Relaxed structures: Fddd TiSi2(001) on P4/nmm PrSF(001)

5 cells of TiSi2(001) on 6 of PrSF(001), with [010] along [100]; the film is strained by −0.2% and −3.4% in the plane and +0.9% along its normal. The learned potential PET-MAD placed the film on the substrate, for up to three pairs of terminations. DFT then relaxed up to 6 Å on each side of the interface, with the rest of the substrate held and the rest of the film rigid, and the same atoms of each slab alone.

The interface (36 F, 36 Pr, 36 S, 60 Si and 30 Ti atoms), relaxed in r2SCAN+rVV10:
198
Lattice="-7.9439 0 0 -3.9719 -11.9158 0 0 0 46.08" pbc="T T F"
S -9.925 -7.944 6.961
S -5.953 -7.944 6.961
S -5.953 -3.972 6.961
S -1.981 -3.972 6.961
S -5.953 0 6.961
S -1.981 0 6.961
Pr -7.938 -9.935 7.891
Pr -3.966 -9.935 7.891
Pr -7.938 -5.963 7.891
Pr -3.966 -5.963 7.891
Pr -7.938 -1.992 7.891
Pr -3.967 -1.992 7.891
F -9.927 -9.934 9.533
F -5.955 -9.934 9.533
F -7.937 -7.948 9.535
F -3.966 -7.948 9.535
F -9.927 -5.962 9.533
F -5.955 -5.962 9.533
F -7.937 -3.976 9.535
F -3.966 -3.976 9.535
F -5.955 -1.99 9.533
F -1.983 -1.99 9.533
F -7.937 -0.004 9.535
F -3.966 -0.004 9.535
Pr -9.929 -7.946 11.161
Pr -5.957 -7.946 11.161
Pr -5.957 -3.974 11.161
Pr -1.985 -3.974 11.161
Pr -5.957 -0.002 11.161
Pr -1.985 -0.002 11.161
S -7.944 -9.93 12.03
S -3.972 -9.93 12.03
S -7.944 -5.958 12.03
S -3.972 -5.958 12.03
S -7.944 -1.986 12.03
S -3.972 -1.986 12.03
S -9.93 -7.944 14.103
S -5.958 -7.944 14.103
S -5.958 -3.972 14.103
S -1.986 -3.972 14.103
S -5.958 0 14.103
S -1.986 0 14.103
Pr -7.944 -9.93 14.949
Pr -3.972 -9.93 14.949
Pr -7.944 -5.958 14.949
Pr -3.972 -5.958 14.949
Pr -7.944 -1.986 14.949
Pr -3.972 -1.986 14.949
F -9.93 -9.93 16.53
F -5.958 -9.93 16.53
F -7.944 -7.944 16.53
F -3.972 -7.944 16.53
F -5.958 -5.958 16.53
F -1.986 -5.958 16.53
F -7.944 -3.972 16.53
F -3.972 -3.972 16.53
F -5.958 -1.986 16.53
F -1.986 -1.986 16.53
F -3.972 0 16.53
F 0 0 16.53
Pr -9.93 -7.944 18.112
Pr -5.958 -7.944 18.112
Pr -5.958 -3.972 18.112
Pr -1.986 -3.972 18.112
Pr -5.958 0 18.112
Pr -1.986 0 18.112
S -7.944 -9.93 18.958
S -3.972 -9.93 18.958
S -7.944 -5.958 18.958
S -3.972 -5.958 18.958
S -7.944 -1.986 18.958
S -3.972 -1.986 18.958
S -9.93 -7.944 21.031
S -5.958 -7.944 21.031
S -5.958 -3.972 21.031
S -1.986 -3.972 21.031
S -5.958 0 21.031
S -1.986 0 21.031
Pr -7.945 -9.941 21.84
Pr -3.969 -9.931 21.845
Pr -3.973 -5.957 21.845
Pr -7.94 -5.947 21.839
Pr -7.937 -1.976 21.868
Pr -3.976 -1.995 21.868
F -7.943 -7.944 23.448
F -3.971 -7.945 23.373
F -3.97 -11.871 23.513
F -9.905 -9.96 23.476
F -5.975 -9.951 23.456
F -9.906 -5.935 23.457
F -5.976 -5.925 23.472
F -3.969 -4.016 23.511
F -7.938 -3.909 23.527
F -5.953 -1.984 23.544
F -1.981 -1.984 23.503
F -3.973 -0.063 23.528
Pr -5.961 -11.898 25.041
Pr -9.92 -7.951 24.96
Pr -5.962 -7.933 24.957
Pr -1.975 -3.989 25.038
Pr -9.933 -11.895 25.108
Pr -5.945 -3.988 25.107
S -7.91 -9.961 25.899
S -3.984 -9.715 25.9
S -3.956 -6.167 25.894
S -7.966 -5.923 25.899
S -3.922 -2.154 26.002
S -7.98 -1.815 26.005
Ti -3.957 -7.936 28.119
Ti -7.901 -10.294 28.328
Ti -7.948 -5.587 28.328
Si -9.267 -8.018 28.407
Si -6.591 -7.863 28.408
Ti -3.96 -3.089 28.371
Ti -7.913 -0.878 28.372
Si -10.541 -10.418 28.498
Si -5.306 -5.469 28.5
Si -6.563 -3.289 28.48
Si -1.194 -3.336 28.531
Si -5.311 -0.683 28.482
Si -2.739 -0.629 28.526
Si -5.113 -10.421 28.571
Si -2.789 -5.464 28.57
Si -3.252 -9.129 30.547
Si -4.648 -6.754 30.548
Si -4.621 -11.55 30.637
Si -7.243 -11.468 30.619
Si -8.631 -9.143 30.554
Ti -5.926 -9.126 30.584
Ti -9.92 -6.755 30.586
Si -7.214 -6.737 30.554
Si -8.6 -4.414 30.621
Si -3.277 -4.331 30.635
Si -7.212 -1.999 30.595
Si -4.659 -1.967 30.595
Ti -1.964 -1.982 30.558
Ti -9.916 -11.511 30.685
Ti -5.927 -4.37 30.685
Si -6.613 -10.305 32.749
Ti -7.921 -7.941 32.721
Si -5.226 -7.944 32.739
Si -2.673 -7.939 32.74
Si -9.229 -5.577 32.749
Si -2.647 -3.159 32.747
Si -1.278 -0.807 32.748
Si -9.203 -10.307 32.765
Ti -3.938 -10.319 32.751
Si -6.638 -5.575 32.766
Ti -3.961 -5.562 32.751
Ti -7.913 -3.177 32.752
Si -5.228 -3.162 32.775
Si -6.641 -0.804 32.775
Ti -3.956 -0.788 32.751
Si -11.191 -11.523 34.881
Si -8.622 -11.508 34.881
Ti -5.934 -11.516 34.884
Ti -9.906 -9.133 34.884
Si -7.219 -9.14 34.881
Si -4.65 -9.125 34.881
Si -3.248 -6.757 34.881
Si -8.622 -6.742 34.881
Ti -5.934 -6.75 34.884
Si -7.219 -4.374 34.881
Si -4.65 -4.359 34.881
Ti -1.962 -4.367 34.884
Ti -5.934 -1.983 34.884
Si -3.248 -1.99 34.881
Si -0.678 -1.976 34.881
Si -10.601 -10.336 37.008
Ti -7.925 -10.321 37.014
Si -5.249 -10.305 37.006
Si -6.629 -7.953 37.008
Si -9.221 -7.922 37.006
Ti -3.953 -7.938 37.014
Ti -7.925 -5.554 37.014
Si -2.657 -5.57 37.008
Si -5.249 -5.539 37.006
Si -6.629 -3.187 37.008
Ti -3.953 -3.171 37.014
Si -1.277 -3.155 37.006
Ti -7.925 -0.788 37.014
Si -5.249 -0.772 37.006
Si -2.657 -0.804 37.008
Si -7.21 -11.582 39.118
Si -4.666 -11.441 39.117
Si -3.238 -9.199 39.118
Si -8.638 -9.058 39.117
Si -7.21 -6.815 39.118
Si -4.666 -6.675 39.117
Si -3.238 -4.432 39.118
Si -8.638 -4.292 39.117
Si -7.21 -2.049 39.118
Si -4.666 -1.909 39.117
Ti -9.909 -11.512 39.172
Ti -5.937 -9.129 39.172
Ti -9.909 -6.746 39.172
Ti -5.937 -4.362 39.172
Ti -1.965 -1.979 39.172

The strained slab of Fddd TiSi2(001) alone (60 Si and 30 Ti atoms), relaxed in r2SCAN+rVV10:
90
Lattice="-7.9439 0 0 -3.9719 -11.9158 0 0 0 24" pbc="T T F"
Si -10.618 -10.289 6.649
Ti -7.915 -10.328 6.631
Si -5.212 -10.342 6.644
Si -9.185 -7.955 6.643
Si -6.641 -7.929 6.647
Ti -3.942 -7.938 6.627
Ti -7.904 -5.561 6.627
Si -5.206 -5.57 6.648
Si -2.659 -5.548 6.647
Si -6.63 -3.16 6.642
Ti -3.926 -3.179 6.629
Si -1.227 -3.198 6.646
Ti -7.903 -0.789 6.632
Si -5.199 -0.829 6.648
Si -2.662 -0.769 6.646
Ti -9.894 -11.517 8.783
Si -7.211 -11.52 8.784
Si -4.633 -11.513 8.784
Si -8.607 -9.13 8.783
Ti -5.924 -9.134 8.791
Si -3.242 -9.132 8.786
Ti -9.893 -6.751 8.793
Si -7.21 -6.752 8.784
Si -4.634 -6.748 8.785
Si -8.602 -4.368 8.784
Ti -5.919 -4.368 8.792
Si -3.235 -4.371 8.784
Si -7.208 -1.989 8.783
Si -4.629 -1.986 8.786
Ti -1.946 -1.985 8.788
Si -9.198 -10.33 10.929
Si -6.616 -10.323 10.933
Ti -3.935 -10.325 10.93
Si -10.587 -7.939 10.934
Ti -7.907 -7.943 10.929
Si -5.226 -7.946 10.932
Si -9.197 -5.562 10.933
Si -6.615 -5.556 10.933
Ti -3.934 -5.559 10.93
Ti -7.905 -3.176 10.929
Si -5.225 -3.18 10.933
Si -2.642 -3.172 10.931
Si -6.615 -0.789 10.93
Ti -3.934 -0.793 10.93
Si -1.252 -0.796 10.931
Si -11.176 -11.525 13.057
Si -8.607 -11.51 13.057
Ti -5.919 -11.518 13.06
Ti -9.891 -9.134 13.06
Si -7.204 -9.141 13.057
Si -4.635 -9.127 13.057
Ti -5.919 -6.751 13.06
Si -3.232 -6.758 13.057
Si -8.607 -6.743 13.057
Si -7.204 -4.375 13.057
Si -4.635 -4.36 13.057
Ti -1.947 -4.368 13.06
Ti -5.919 -1.985 13.06
Si -3.232 -1.992 13.057
Si -0.663 -1.977 13.057
Si -10.586 -10.338 15.185
Ti -7.91 -10.322 15.19
Si -5.234 -10.306 15.183
Si -6.614 -7.955 15.185
Si -9.206 -7.923 15.183
Ti -3.938 -7.939 15.19
Ti -7.91 -5.556 15.19
Si -2.642 -5.572 15.185
Si -5.234 -5.54 15.183
Si -6.614 -3.188 15.185
Ti -3.938 -3.173 15.19
Si -1.262 -3.157 15.183
Ti -7.91 -0.79 15.19
Si -5.234 -0.774 15.183
Si -2.642 -0.805 15.185
Si -7.195 -11.583 17.294
Ti -9.894 -11.514 17.348
Si -4.651 -11.443 17.294
Si -3.223 -9.2 17.294
Si -8.623 -9.06 17.294
Ti -5.922 -9.13 17.348
Si -7.195 -6.817 17.294
Ti -9.894 -6.747 17.348
Si -4.651 -6.677 17.294
Ti -5.922 -4.364 17.348
Si -3.223 -4.434 17.294
Si -8.623 -4.293 17.294
Si -7.195 -2.051 17.294
Ti -1.95 -1.981 17.348
Si -4.651 -1.91 17.294
